Relaxed structures from a DFT study of Ru(tmm)(CO)3 adsorbed on Ru(0001) precovered with 7.5 H per nm²

They can include metastable forms and reference structures, such as a clean host or a free molecule. Learned potentials proposed many of the starting structures, and made any amorphous part.

A slab (C7H18O3Ru101), relaxed in rev-vdW-DF2 with the first 50 atoms held:
129
Lattice="13.5531 0 0 -6.7765 11.7373 0 0 0 25" pbc="T T F"
Ru 0 1.565 6
Ru 2.711 1.565 6
Ru 5.421 1.565 6
Ru 8.132 1.565 6
Ru 10.842 1.565 6
Ru -1.355 3.912 6
Ru 1.355 3.912 6
Ru 4.066 3.912 6
Ru 6.777 3.912 6
Ru 9.487 3.912 6
Ru -2.711 6.26 6
Ru 0 6.26 6
Ru 2.711 6.26 6
Ru 5.421 6.26 6
Ru 8.132 6.26 6
Ru -4.066 8.607 6
Ru -1.355 8.607 6
Ru 1.355 8.607 6
Ru 4.066 8.607 6
Ru 6.776 8.607 6
Ru -5.421 10.955 6
Ru -2.711 10.955 6
Ru 0 10.955 6
Ru 2.711 10.955 6
Ru 5.421 10.955 6
Ru 1.355 0.782 8.138
Ru 4.066 0.782 8.138
Ru 6.777 0.782 8.138
Ru 9.487 0.782 8.138
Ru 12.198 0.782 8.138
Ru 0 3.13 8.138
Ru 2.711 3.13 8.138
Ru 5.421 3.13 8.138
Ru 8.132 3.13 8.138
Ru 10.843 3.13 8.138
Ru -1.355 5.477 8.138
Ru 1.355 5.477 8.138
Ru 4.066 5.477 8.138
Ru 6.777 5.477 8.138
Ru 9.487 5.477 8.138
Ru -2.711 7.825 8.138
Ru 0 7.825 8.138
Ru 2.711 7.825 8.138
Ru 5.421 7.825 8.138
Ru 8.132 7.825 8.138
Ru -4.066 10.172 8.138
Ru -1.355 10.172 8.138
Ru 1.355 10.172 8.138
Ru 4.066 10.172 8.138
Ru 6.777 10.172 8.138
Ru -0.004 1.579 10.242
Ru 2.709 1.559 10.212
Ru 5.427 1.581 10.24
Ru 1.359 8.608 10.243
Ru 8.133 1.568 10.274
Ru 10.844 1.57 10.271
Ru -1.351 3.914 10.265
Ru 1.384 3.894 10.292
Ru 4.042 3.892 10.285
Ru 6.773 3.918 10.264
Ru 9.49 3.915 10.262
Ru -2.715 6.268 10.26
Ru 0.01 6.258 10.282
Ru 2.713 6.256 10.261
Ru 5.415 6.256 10.281
Ru 8.14 6.27 10.259
Ru -4.074 8.637 10.281
Ru -1.355 8.6 10.27
Ru 4.065 8.602 10.258
Ru 6.782 8.603 10.262
Ru 0.008 10.948 10.261
Ru 2.713 10.949 10.272
Ru 5.419 10.945 10.266
Ru -5.412 10.959 10.265
Ru -2.721 10.956 10.266
Ru 1.303 0.826 12.338
Ru 4.123 0.824 12.336
Ru 6.791 0.79 12.333
Ru 12.185 0.794 12.335
Ru 1.356 5.466 12.337
Ru 4.077 5.477 12.349
Ru 9.49 5.467 12.346
Ru 5.41 7.837 12.332
Ru 6.74 10.138 12.34
Ru -1.318 10.156 12.334
Ru 4.07 10.168 12.333
Ru 9.492 0.764 12.392
Ru -0.018 3.13 12.365
Ru 5.447 3.129 12.359
Ru 8.148 3.148 12.361
Ru 10.828 3.168 12.368
Ru -1.38 5.502 12.357
Ru 6.807 5.497 12.364
Ru -2.693 7.819 12.352
Ru 0.015 7.825 12.361
Ru 2.708 7.831 12.366
Ru 8.121 7.81 12.373
Ru 1.368 10.162 12.355
Ru 2.714 3.071 12.545
Ru -4.06 10.233 12.561
H -1.325 2.353 13.425
H 6.751 2.35 13.425
H 9.486 2.393 13.427
H -0.045 4.68 13.397
H 5.462 4.687 13.404
H 4.043 7.064 13.43
H 1.341 11.715 13.427
H 4.088 11.714 13.426
H 8.121 6.271 13.459
H -1.371 7.061 13.454
H -4.068 8.639 13.457
H 1.355 8.604 13.461
C -5.655 11.19 13.932
C -2.469 11.206 13.943
O -1.518 10.578 14.45
O 6.955 10.56 14.454
Ru 2.711 0.525 14.634
C 2.703 3.805 14.593
H 1.806 4.417 14.775
H 3.598 4.416 14.776
H 0.549 2.258 15.442
H 4.858 2.271 15.447
C 2.702 2.61 15.46
C 1.503 1.94 15.87
C 3.905 1.946 15.873
C -4.068 11.11 16.141
H 1.446 1.539 16.884
H 3.962 1.548 16.887
O -4.069 10.358 17.011

A slab (C7H18O3Ru101), relaxed in rev-vdW-DF2 with the first 50 atoms held:
129
Lattice="13.5531 0 0 -6.7765 11.7373 0 0 0 25" pbc="T T F"
Ru 0 1.565 6
Ru 2.711 1.565 6
Ru 5.421 1.565 6
Ru 8.132 1.565 6
Ru 10.842 1.565 6
Ru -1.355 3.912 6
Ru 1.355 3.912 6
Ru 4.066 3.912 6
Ru 6.777 3.912 6
Ru 9.487 3.912 6
Ru -2.711 6.26 6
Ru 0 6.26 6
Ru 2.711 6.26 6
Ru 5.421 6.26 6
Ru 8.132 6.26 6
Ru -4.066 8.607 6
Ru -1.355 8.607 6
Ru 1.355 8.607 6
Ru 4.066 8.607 6
Ru 6.776 8.607 6
Ru -5.421 10.955 6
Ru -2.711 10.955 6
Ru 0 10.955 6
Ru 2.711 10.955 6
Ru 5.421 10.955 6
Ru 1.355 0.782 8.138
Ru 4.066 0.782 8.138
Ru 6.777 0.782 8.138
Ru 9.487 0.782 8.138
Ru 12.198 0.782 8.138
Ru 0 3.13 8.138
Ru 2.711 3.13 8.138
Ru 5.421 3.13 8.138
Ru 8.132 3.13 8.138
Ru 10.843 3.13 8.138
Ru -1.355 5.477 8.138
Ru 1.355 5.477 8.138
Ru 4.066 5.477 8.138
Ru 6.777 5.477 8.138
Ru 9.487 5.477 8.138
Ru -2.711 7.825 8.138
Ru 0 7.825 8.138
Ru 2.711 7.825 8.138
Ru 5.421 7.825 8.138
Ru 8.132 7.825 8.138
Ru -4.066 10.172 8.138
Ru -1.355 10.172 8.138
Ru 1.355 10.172 8.138
Ru 4.066 10.172 8.138
Ru 6.777 10.172 8.138
Ru -0.005 1.579 10.242
Ru 2.71 1.557 10.215
Ru 5.426 1.58 10.241
Ru 1.358 8.608 10.24
Ru 8.133 1.569 10.274
Ru 10.845 1.569 10.267
Ru -1.352 3.915 10.27
Ru 1.383 3.892 10.291
Ru 4.041 3.891 10.285
Ru 6.774 3.919 10.266
Ru 9.492 3.915 10.264
Ru -2.716 6.268 10.269
Ru 0.009 6.259 10.279
Ru 2.714 6.256 10.258
Ru 5.416 6.256 10.285
Ru 8.138 6.273 10.255
Ru -4.072 8.639 10.281
Ru -1.357 8.597 10.272
Ru 4.066 8.602 10.257
Ru 6.781 8.602 10.263
Ru 0.007 10.948 10.259
Ru 2.714 10.949 10.27
Ru 5.419 10.944 10.264
Ru -5.41 10.958 10.268
Ru -2.722 10.957 10.269
Ru 1.302 0.823 12.344
Ru 4.126 0.822 12.342
Ru 6.792 0.788 12.33
Ru 12.188 0.795 12.333
Ru 1.358 5.465 12.333
Ru 4.073 5.478 12.349
Ru -2.713 7.845 12.338
Ru 5.404 7.836 12.332
Ru 8.136 7.825 12.344
Ru 6.746 10.133 12.34
Ru -1.325 10.152 12.335
Ru 4.068 10.169 12.331
Ru 9.489 0.764 12.391
Ru 0 3.117 12.365
Ru 5.444 3.13 12.358
Ru 8.135 3.139 12.36
Ru 10.823 3.148 12.397
Ru -1.361 5.514 12.389
Ru 6.811 5.499 12.367
Ru 9.466 5.495 12.364
Ru 0.017 7.829 12.36
Ru 2.705 7.831 12.364
Ru 1.37 10.163 12.352
Ru 2.713 3.067 12.549
Ru -4.061 10.207 12.509
H -1.324 2.334 13.426
H 6.745 2.35 13.429
H 9.485 2.364 13.43
H -0.021 4.694 13.398
H 5.455 4.694 13.401
H 10.823 4.72 13.43
H -1.351 7.078 13.441
H 4.037 7.063 13.431
H 1.342 11.711 13.428
H 4.09 11.71 13.423
H 8.131 6.299 13.475
H 1.355 8.611 13.462
C -5.648 11.165 13.929
C -2.451 11.209 13.952
O 6.965 10.53 14.452
O -1.507 10.568 14.453
Ru 2.716 0.488 14.639
C 2.702 3.774 14.607
H 1.806 4.386 14.789
H 3.599 4.381 14.791
H 0.544 2.221 15.445
H 4.854 2.241 15.461
C 2.698 2.575 15.469
C 1.499 1.904 15.874
C 3.9 1.913 15.883
C -4.066 11.072 16.146
H 1.44 1.497 16.885
H 3.956 1.513 16.897
O -4.067 10.324 17.02

A slab (C7H18O3Ru101), relaxed in rev-vdW-DF2 with the first 50 atoms held:
129
Lattice="13.5531 0 0 -6.7765 11.7373 0 0 0 25" pbc="T T F"
Ru 0 1.565 6
Ru 2.711 1.565 6
Ru 5.421 1.565 6
Ru 8.132 1.565 6
Ru 10.842 1.565 6
Ru -1.355 3.912 6
Ru 1.355 3.912 6
Ru 4.066 3.912 6
Ru 6.777 3.912 6
Ru 9.487 3.912 6
Ru -2.711 6.26 6
Ru 0 6.26 6
Ru 2.711 6.26 6
Ru 5.421 6.26 6
Ru 8.132 6.26 6
Ru -4.066 8.607 6
Ru -1.355 8.607 6
Ru 1.355 8.607 6
Ru 4.066 8.607 6
Ru 6.776 8.607 6
Ru -5.421 10.955 6
Ru -2.711 10.955 6
Ru 0 10.955 6
Ru 2.711 10.955 6
Ru 5.421 10.955 6
Ru 1.355 0.782 8.138
Ru 4.066 0.782 8.138
Ru 6.777 0.782 8.138
Ru 9.487 0.782 8.138
Ru 12.198 0.782 8.138
Ru 0 3.13 8.138
Ru 2.711 3.13 8.138
Ru 5.421 3.13 8.138
Ru 8.132 3.13 8.138
Ru 10.843 3.13 8.138
Ru -1.355 5.477 8.138
Ru 1.355 5.477 8.138
Ru 4.066 5.477 8.138
Ru 6.777 5.477 8.138
Ru 9.487 5.477 8.138
Ru -2.711 7.825 8.138
Ru 0 7.825 8.138
Ru 2.711 7.825 8.138
Ru 5.421 7.825 8.138
Ru 8.132 7.825 8.138
Ru -4.066 10.172 8.138
Ru -1.355 10.172 8.138
Ru 1.355 10.172 8.138
Ru 4.066 10.172 8.138
Ru 6.777 10.172 8.138
Ru 2.707 1.579 10.207
Ru 8.137 6.261 10.249
Ru 1.358 8.605 10.246
Ru 0.005 1.563 10.259
Ru 5.42 1.569 10.251
Ru 8.132 1.563 10.28
Ru 10.849 1.563 10.277
Ru -1.347 3.912 10.266
Ru 1.373 3.895 10.291
Ru 4.047 3.897 10.283
Ru 6.772 3.917 10.264
Ru 9.489 3.915 10.257
Ru -2.713 6.26 10.255
Ru 0.003 6.261 10.291
Ru 2.711 6.263 10.267
Ru 5.421 6.255 10.277
Ru -4.071 8.619 10.267
Ru -1.349 8.607 10.286
Ru 4.061 8.605 10.275
Ru 6.777 8.609 10.268
Ru 0.004 10.95 10.264
Ru -5.414 10.973 10.262
Ru -2.713 10.963 10.26
Ru 2.706 10.953 10.261
Ru 5.42 10.951 10.259
Ru 6.791 0.78 12.34
Ru 12.17 0.774 12.334
Ru 9.491 5.463 12.341
Ru -4.084 10.146 12.339
Ru 4.07 10.198 12.343
Ru 6.772 10.152 12.325
Ru 1.308 0.757 12.431
Ru 4.093 0.799 12.369
Ru 9.506 0.754 12.363
Ru -0.04 3.124 12.366
Ru 5.474 3.13 12.355
Ru 8.149 3.142 12.359
Ru 10.825 3.142 12.363
Ru -1.384 5.486 12.36
Ru 1.354 5.456 12.365
Ru 4.075 5.464 12.375
Ru 6.815 5.489 12.363
Ru -2.697 7.822 12.355
Ru 0.002 7.841 12.372
Ru 2.698 7.848 12.365
Ru 5.418 7.848 12.36
Ru 8.136 7.821 12.381
Ru -1.357 10.174 12.353
Ru 1.369 10.166 12.362
Ru 2.721 3.159 12.478
H 6.771 2.342 13.428
H 9.499 2.391 13.429
H 12.183 2.36 13.421
H -0.099 4.662 13.401
H 5.532 4.675 13.403
H 4.064 7.102 13.405
H -4.065 8.626 13.442
H 5.442 9.398 13.432
H 1.357 11.69 13.435
H 8.12 6.274 13.453
H -1.374 7.06 13.451
H 1.348 8.613 13.469
C -2.439 11.722 14.149
C 2.731 4.493 14.223
C 0.84 0.446 14.332
H 1.835 5.15 14.416
H 3.62 5.156 14.404
O -1.726 10.859 14.621
Ru 2.794 1.306 14.652
O 0.01 0.075 15.093
H 4.933 3.123 15.258
C 2.768 3.431 15.262
H 0.616 3.094 15.357
C 3.988 2.827 15.722
C 1.587 2.817 15.777
C 2.795 0.231 16.221
H 1.569 2.506 16.823
H 4.06 2.55 16.775
O -3.969 11.309 17.164

A slab (C7H18O3Ru101), relaxed in rev-vdW-DF2 with the first 50 atoms held:
129
Lattice="13.5531 0 0 -6.7765 11.7373 0 0 0 25" pbc="T T F"
Ru 0 1.565 6
Ru 2.711 1.565 6
Ru 5.421 1.565 6
Ru 8.132 1.565 6
Ru 10.842 1.565 6
Ru -1.355 3.912 6
Ru 1.355 3.912 6
Ru 4.066 3.912 6
Ru 6.777 3.912 6
Ru 9.487 3.912 6
Ru -2.711 6.26 6
Ru 0 6.26 6
Ru 2.711 6.26 6
Ru 5.421 6.26 6
Ru 8.132 6.26 6
Ru -4.066 8.607 6
Ru -1.355 8.607 6
Ru 1.355 8.607 6
Ru 4.066 8.607 6
Ru 6.776 8.607 6
Ru -5.421 10.955 6
Ru -2.711 10.955 6
Ru 0 10.955 6
Ru 2.711 10.955 6
Ru 5.421 10.955 6
Ru 1.355 0.782 8.138
Ru 4.066 0.782 8.138
Ru 6.777 0.782 8.138
Ru 9.487 0.782 8.138
Ru 12.198 0.782 8.138
Ru 0 3.13 8.138
Ru 2.711 3.13 8.138
Ru 5.421 3.13 8.138
Ru 8.132 3.13 8.138
Ru 10.843 3.13 8.138
Ru -1.355 5.477 8.138
Ru 1.355 5.477 8.138
Ru 4.066 5.477 8.138
Ru 6.777 5.477 8.138
Ru 9.487 5.477 8.138
Ru -2.711 7.825 8.138
Ru 0 7.825 8.138
Ru 2.711 7.825 8.138
Ru 5.421 7.825 8.138
Ru 8.132 7.825 8.138
Ru -4.066 10.172 8.138
Ru -1.355 10.172 8.138
Ru 1.355 10.172 8.138
Ru 4.066 10.172 8.138
Ru 6.777 10.172 8.138
Ru -2.716 6.244 10.232
Ru -4.067 8.594 10.24
Ru -1.346 8.623 10.25
Ru -5.436 10.946 10.243
Ru 5.431 10.955 10.249
Ru -0.006 1.575 10.267
Ru 2.714 1.575 10.258
Ru 5.422 1.565 10.282
Ru 8.128 1.56 10.273
Ru 10.845 1.56 10.268
Ru -1.346 3.912 10.274
Ru 1.36 3.919 10.265
Ru 4.064 3.909 10.26
Ru 6.781 3.913 10.26
Ru 9.486 3.912 10.265
Ru 0.01 6.256 10.263
Ru 2.714 6.253 10.258
Ru 5.43 6.266 10.266
Ru 8.132 6.273 10.267
Ru 1.356 8.605 10.27
Ru 4.068 8.607 10.275
Ru 6.807 8.605 10.279
Ru -2.714 10.941 10.274
Ru -0.016 10.95 10.271
Ru 2.709 10.949 10.261
Ru 1.342 0.785 12.321
Ru 9.482 0.777 12.339
Ru -1.373 5.478 12.34
Ru -2.682 7.788 12.299
Ru 0.036 7.8 12.347
Ru 5.413 7.822 12.349
Ru 1.392 10.192 12.348
Ru 4.067 0.773 12.359
Ru 6.788 0.765 12.373
Ru 12.206 0.776 12.358
Ru 0.019 3.116 12.369
Ru 8.124 3.084 12.351
Ru 10.833 3.118 12.388
Ru 2.708 3.158 12.36
Ru 5.445 3.162 12.364
Ru 1.351 5.471 12.36
Ru 4.099 5.485 12.364
Ru 6.748 5.455 12.366
Ru 9.506 5.468 12.393
Ru 2.733 7.833 12.353
Ru 4.054 10.196 12.356
Ru 6.763 10.176 12.374
Ru -4.095 10.293 12.387
Ru 8.207 7.846 12.528
Ru -1.366 10.147 12.479
H -1.328 2.319 13.428
H 9.49 2.335 13.435
H 4.081 2.434 13.38
H 6.764 2.378 13.444
H 0 4.729 13.411
H 2.712 4.703 13.418
H 4.098 7.022 13.444
H 6.801 8.617 13.432
H 2.698 9.408 13.446
H -2.718 4.707 13.456
H -0.035 10.966 13.464
H 5.444 10.971 13.45
C 8.145 6.228 13.815
C -1.394 8.576 13.952
C -4.123 11.644 14.142
H 1.726 0.562 14.302
H 3.526 0.629 14.281
O -0.373 8.073 14.467
Ru -3.326 8.863 14.518
O 7.928 6.007 14.972
H 7.561 9.858 15.217
C -3.996 10.722 15.318
H -1.848 11.044 15.559
C -5.021 9.831 15.713
C -3.195 7.539 15.847
C -2.707 10.459 15.893
O -3.064 6.72 16.651
H -5.01 9.42 16.723
H -2.654 10.096 16.921

A slab (C7H18O3Ru101), relaxed in rev-vdW-DF2 with the first 50 atoms held:
129
Lattice="13.5531 0 0 -6.7765 11.7373 0 0 0 25" pbc="T T F"
Ru 0 1.565 6
Ru 2.711 1.565 6
Ru 5.421 1.565 6
Ru 8.132 1.565 6
Ru 10.842 1.565 6
Ru -1.355 3.912 6
Ru 1.355 3.912 6
Ru 4.066 3.912 6
Ru 6.777 3.912 6
Ru 9.487 3.912 6
Ru -2.711 6.26 6
Ru 0 6.26 6
Ru 2.711 6.26 6
Ru 5.421 6.26 6
Ru 8.132 6.26 6
Ru -4.066 8.607 6
Ru -1.355 8.607 6
Ru 1.355 8.607 6
Ru 4.066 8.607 6
Ru 6.776 8.607 6
Ru -5.421 10.955 6
Ru -2.711 10.955 6
Ru 0 10.955 6
Ru 2.711 10.955 6
Ru 5.421 10.955 6
Ru 1.355 0.782 8.138
Ru 4.066 0.782 8.138
Ru 6.777 0.782 8.138
Ru 9.487 0.782 8.138
Ru 12.198 0.782 8.138
Ru 0 3.13 8.138
Ru 2.711 3.13 8.138
Ru 5.421 3.13 8.138
Ru 8.132 3.13 8.138
Ru 10.843 3.13 8.138
Ru -1.355 5.477 8.138
Ru 1.355 5.477 8.138
Ru 4.066 5.477 8.138
Ru 6.777 5.477 8.138
Ru 9.487 5.477 8.138
Ru -2.711 7.825 8.138
Ru 0 7.825 8.138
Ru 2.711 7.825 8.138
Ru 5.421 7.825 8.138
Ru 8.132 7.825 8.138
Ru -4.066 10.172 8.138
Ru -1.355 10.172 8.138
Ru 1.355 10.172 8.138
Ru 4.066 10.172 8.138
Ru 6.777 10.172 8.138
Ru 2.706 1.559 10.246
Ru 1.356 3.912 10.238
Ru 4.069 3.928 10.248
Ru 5.421 6.261 10.228
Ru 0.001 1.564 10.277
Ru 5.411 1.565 10.268
Ru 8.137 1.567 10.275
Ru 10.845 1.556 10.272
Ru -1.343 3.915 10.277
Ru 6.779 3.913 10.269
Ru 9.489 3.909 10.261
Ru 2.721 6.244 10.267
Ru -2.716 6.253 10.282
Ru 0.006 6.262 10.256
Ru 8.136 6.255 10.264
Ru -4.069 8.607 10.268
Ru -1.351 8.607 10.261
Ru 1.36 8.597 10.26
Ru 4.072 8.598 10.284
Ru 6.769 8.614 10.28
Ru -5.426 10.951 10.28
Ru -2.706 10.958 10.26
Ru -0.002 10.956 10.263
Ru 2.709 10.959 10.272
Ru 5.42 10.954 10.261
Ru 4.061 0.756 12.323
Ru -0.019 3.13 12.328
Ru 5.443 3.11 12.32
Ru -1.363 5.484 12.334
Ru 6.76 5.471 12.337
Ru -0.022 7.843 12.335
Ru 2.674 7.839 12.329
Ru -4.064 10.176 12.335
Ru 1.374 0.755 12.356
Ru 6.759 0.767 12.395
Ru 9.489 0.781 12.396
Ru 12.224 0.779 12.369
Ru 2.719 3.149 12.367
Ru 10.848 3.147 12.399
Ru 8.115 3.153 12.364
Ru 9.478 5.48 12.366
Ru -2.702 7.835 12.366
Ru 5.416 7.788 12.371
Ru 8.157 7.823 12.353
Ru 1.354 10.148 12.358
Ru -1.377 10.158 12.365
Ru 4.076 10.165 12.396
Ru 6.786 10.185 12.371
Ru 1.336 5.509 12.485
Ru 4.063 5.451 12.453
H -1.311 2.346 13.436
H 6.757 2.37 13.432
H 9.486 2.375 13.42
H 10.839 4.696 13.434
H 9.463 7.034 13.442
H -5.424 9.411 13.426
H 2.696 9.35 13.439
H 5.417 9.389 13.414
H -1.385 11.723 13.44
H 1.329 11.721 13.423
H 4.085 11.72 13.428
H -1.382 8.62 13.465
C 5.349 6.086 14.114
C 2.262 2.452 14.176
H 6.402 5.641 14.269
C 0.834 5.801 14.345
H 5.468 7.196 14.333
O 1.895 1.395 14.642
Ru 2.636 4.441 14.664
H 5.287 3.482 15.143
C 4.495 5.519 15.191
O 0.17 6.296 15.188
H 3.134 7.218 15.343
C 4.582 4.155 15.642
C 3.395 6.237 15.754
C 1.715 3.95 16.25
H 4.434 3.955 16.705
H 3.17 6.102 16.812
O 1.153 3.641 17.207
